Relaxed structures from a DFT study of CH3C(CH3)OH adsorbed on Ni(111)

They can include metastable forms and reference structures, such as a clean host or a free molecule. Learned potentials proposed many of the starting structures, and made any amorphous part.

A slab (C3H7Ni64O, net moment 39 μB), relaxed in rev-vdW-DF2 with the first 32 atoms held:
75
Lattice="9.8909 0 0 -4.9455 8.5658 0 0 0 22.5" pbc="T T F"
Ni 0 0 6
Ni 2.473 0 6
Ni 4.946 0 6
Ni 7.418 0 6
Ni -1.236 2.141 6
Ni 1.236 2.141 6
Ni 3.709 2.141 6
Ni 6.182 2.141 6
Ni -2.473 4.283 6
Ni 0 4.283 6
Ni 2.473 4.283 6
Ni 4.946 4.283 6
Ni -3.709 6.424 6
Ni -1.236 6.424 6
Ni 1.236 6.424 6
Ni 3.709 6.424 6
Ni 0 1.428 8.019
Ni 2.473 1.428 8.019
Ni 4.946 1.428 8.019
Ni 7.418 1.428 8.019
Ni -1.236 3.569 8.019
Ni 1.236 3.569 8.019
Ni 3.709 3.569 8.019
Ni 6.182 3.569 8.019
Ni -2.473 5.71 8.019
Ni 0 5.71 8.019
Ni 2.473 5.71 8.019
Ni 4.946 5.71 8.019
Ni -3.709 7.852 8.019
Ni -1.236 7.852 8.019
Ni 1.236 7.852 8.019
Ni 3.709 7.852 8.019
Ni 1.246 0.714 10.026
Ni 3.731 0.703 10.044
Ni 8.658 0.713 10.027
Ni 4.96 2.848 10.039
Ni -0.001 2.857 10.026
Ni 2.476 2.853 10.016
Ni -1.232 4.998 10.031
Ni 1.237 4.998 10.026
Ni 3.712 4.991 10.023
Ni 6.189 4.994 10.027
Ni -2.465 7.137 10.027
Ni 2.476 7.135 10.018
Ni 4.952 7.138 10.029
Ni 6.178 0.712 10.059
Ni 7.407 2.843 10.064
Ni 0.006 7.155 10.052
Ni -1.211 2.142 12.024
Ni 1.237 2.145 12.023
Ni 3.677 2.155 11.983
Ni -2.462 4.297 12.028
Ni 0.004 4.284 12.029
Ni 2.475 4.286 12.026
Ni 4.945 4.3 12.013
Ni -3.7 6.425 12.029
Ni -1.228 6.432 12.028
Ni 1.239 6.415 12.01
Ni 3.723 6.415 12.017
Ni 2.511 8.546 12.001
Ni -4.929 8.563 12.026
Ni -2.471 8.563 12.014
Ni 6.19 2.141 12.129
Ni 4.963 0.013 12.23
C 5.262 0.447 14.134
O 5.821 1.814 14.148
H 5.084 2.451 14.277
H 2.367 8.258 14.294
H 3.215 1.122 14.516
H 1.095 7.08 14.725
C 1.379 8.141 14.778
C 3.967 0.43 14.928
H -1.416 7.987 14.918
H 1.497 8.43 15.841
H 4.174 0.711 15.98

A slab (C3H7Ni64O, net moment 38.9 μB), relaxed in rev-vdW-DF2 with the first 32 atoms held:
75
Lattice="9.8909 0 0 -4.9455 8.5658 0 0 0 22.5" pbc="T T F"
Ni 0 0 6
Ni 2.473 0 6
Ni 4.946 0 6
Ni 7.418 0 6
Ni -1.236 2.141 6
Ni 1.236 2.141 6
Ni 3.709 2.141 6
Ni 6.182 2.141 6
Ni -2.473 4.283 6
Ni 0 4.283 6
Ni 2.473 4.283 6
Ni 4.946 4.283 6
Ni -3.709 6.424 6
Ni -1.236 6.424 6
Ni 1.236 6.424 6
Ni 3.709 6.424 6
Ni 0 1.428 8.019
Ni 2.473 1.428 8.019
Ni 4.946 1.428 8.019
Ni 7.418 1.428 8.019
Ni -1.236 3.569 8.019
Ni 1.236 3.569 8.019
Ni 3.709 3.569 8.019
Ni 6.182 3.569 8.019
Ni -2.473 5.71 8.019
Ni 0 5.71 8.019
Ni 2.473 5.71 8.019
Ni 4.946 5.71 8.019
Ni -3.709 7.852 8.019
Ni -1.236 7.852 8.019
Ni 1.236 7.852 8.019
Ni 3.709 7.852 8.019
Ni 1.242 0.711 10.019
Ni 3.712 0.707 10.026
Ni 6.185 0.706 10.027
Ni 8.657 0.71 10.026
Ni 0.002 2.854 10.029
Ni 2.481 2.853 10.023
Ni 4.949 2.852 10.017
Ni 7.417 2.857 10.027
Ni -1.234 4.997 10.027
Ni 1.24 4.997 10.028
Ni 3.712 5.006 10.039
Ni 6.185 5.014 10.043
Ni 0.002 7.135 10.031
Ni -2.486 7.127 10.052
Ni 2.494 7.127 10.065
Ni 4.954 7.128 10.059
Ni 0 0.036 12
Ni 2.483 0.001 12.009
Ni 7.408 0.016 12.024
Ni 3.709 2.135 12.027
Ni 6.182 2.134 12.023
Ni -1.238 2.151 12.025
Ni 1.242 2.151 12.017
Ni 4.954 4.244 11.982
Ni -2.467 4.28 12.014
Ni 0 4.283 12.029
Ni 2.463 4.269 12.012
Ni -1.242 6.422 12.03
Ni 1.222 6.42 12.028
Ni 0 8.563 12.03
Ni 3.708 6.426 12.132
Ni 6.169 6.426 12.23
O 4.191 6.264 14.147
C 5.654 6.47 14.136
H 0.326 0.056 14.289
H 4.013 5.306 14.278
H 6.106 4.364 14.525
H -2.962 8.12 14.722
C -4.021 7.83 14.777
C 6.323 5.364 14.934
H -2.477 5.496 14.921
H -4.33 7.79 15.839
H 5.978 5.405 15.986

A slab (C3H7Ni64O, net moment 39 μB), relaxed in rev-vdW-DF2 with the first 32 atoms held:
75
Lattice="9.8909 0 0 -4.9455 8.5658 0 0 0 22.5" pbc="T T F"
Ni 0 0 6
Ni 2.473 0 6
Ni 4.946 0 6
Ni 7.418 0 6
Ni -1.236 2.141 6
Ni 1.236 2.141 6
Ni 3.709 2.141 6
Ni 6.182 2.141 6
Ni -2.473 4.283 6
Ni 0 4.283 6
Ni 2.473 4.283 6
Ni 4.946 4.283 6
Ni -3.709 6.424 6
Ni -1.236 6.424 6
Ni 1.236 6.424 6
Ni 3.709 6.424 6
Ni 0 1.428 8.019
Ni 2.473 1.428 8.019
Ni 4.946 1.428 8.019
Ni 7.418 1.428 8.019
Ni -1.236 3.569 8.019
Ni 1.236 3.569 8.019
Ni 3.709 3.569 8.019
Ni 6.182 3.569 8.019
Ni -2.473 5.71 8.019
Ni 0 5.71 8.019
Ni 2.473 5.71 8.019
Ni 4.946 5.71 8.019
Ni -3.709 7.852 8.019
Ni -1.236 7.852 8.019
Ni 1.236 7.852 8.019
Ni 3.709 7.852 8.019
Ni 1.245 0.714 10.027
Ni 3.714 0.713 10.022
Ni 6.183 0.713 10.027
Ni 8.661 0.712 10.03
Ni 0.005 2.856 10.026
Ni 2.478 2.869 10.045
Ni 4.95 2.865 10.049
Ni 7.423 2.855 10.03
Ni -1.229 4.992 10.03
Ni -2.465 7.13 10.022
Ni 0.006 7.13 10.025
Ni 2.473 7.136 10.014
Ni 4.953 7.134 10.02
Ni 1.259 4.984 10.055
Ni 3.708 4.985 10.055
Ni 6.172 4.985 10.058
Ni 0.006 0.002 12.03
Ni 7.421 0.003 12.023
Ni -1.23 2.139 12.03
Ni 1.228 2.134 12.011
Ni 3.708 2.102 12.001
Ni 6.2 2.125 12.021
Ni -2.453 4.278 12.028
Ni 0.012 4.279 12.03
Ni -3.696 6.438 12.015
Ni -1.231 6.419 12.028
Ni 1.239 6.423 12.012
Ni 3.71 6.462 11.982
Ni -2.47 8.551 12.018
Ni 0.008 8.554 12.023
Ni 4.951 4.281 12.131
Ni 2.495 4.271 12.231
C 3.018 4.22 14.136
O 4.483 4.413 14.151
H 3.385 2.068 14.302
H 4.668 5.369 14.284
H 2.583 6.333 14.513
H 1.728 2.582 14.726
C 2.789 2.866 14.783
H 1.266 5.214 14.917
C 2.358 5.337 14.927
H 3.094 2.91 15.847
H 2.705 5.301 15.979
